Zn3InAlSeS5 (R3)

Zn3InAlSeS5 was built from Zn3InAlSe6 (R3; itself a constructed crystal) by replacing 83.3% of the Se by S in an ordered pattern.

We optimised the atoms and lattice with plane-wave r2SCAN in our DFT code, keeping the symmetry. We then ran the hybrid HSE06 (VASP) on the result. For comparison we relaxed it with PBEsol (our DFT code).

Computing times, on virtual CPUs of a shared AMD EPYC server
Method | k-points | One run
r2SCAN (our DFT code) | 4×4×4 | 58 s on 1 CPU
PBEsol (our DFT code) | 4×4×4 | 30 s on 1 CPU
MN15-L (VASP) | 4×4×4 | not given
HSE06 (VASP) | 2×2×2 | not given
CAM-B3LYP (our DFT code) | 2×2×2 | 62 s on 1 CPU
One run is the wall time to compute the 11-atom cell from scratch, at fixed geometry with those k-points, plus any analysis of its bands, orbitals and charges, which differs between methods.

The formation energy's elemental references include the S8 molecule.

data_Zn3InAlSeS5
_symmetry_space_group_name_H-M 'R3'
_symmetry_Int_Tables_number 146
_cell_length_a 6.698
_cell_length_b 6.698
_cell_length_c 18.741
_cell_angle_alpha 90
_cell_angle_beta 90
_cell_angle_gamma 120
loop_
_atom_site_label
_atom_site_fract_x
_atom_site_fract_y
_atom_site_fract_z
Al1 0 0 0.1649
Zn1 0.0071 0.3201 0.0004
S1 0 0 0.2891
S2 0 0 0.6357
Se1 0 0 0.943
S3 0.3205 0.0056 0.1252
In1 0 0 0.5036

At 0 K, r2SCAN finds no imaginary vibration at the zone centre.

Band gap (eV): r2SCAN gives 2.25, HSE06 gives 2.83, PBEsol gives 1.69
Formation energy (eV/atom): r2SCAN gives −0.969, PBEsol gives −0.787
Volume per atom (Å³): r2SCAN gives 22.07, PBEsol gives 21.50
Mean static permittivity: r2SCAN gives 8.8, PBEsol gives 9.4
Bulk modulus (GPa): PBEsol gives 49
Harmonic-mean electron mass (m_e): r2SCAN gives 0.247, PBEsol gives 0.209

In r2SCAN the valence edge is mainly Se p and S p. CAM-B3LYP typically makes a semiconductor's gap 2.5 eV too wide. The hybrid CAM-B3LYP in our DFT code disagrees on the band gap, giving 5.55 eV.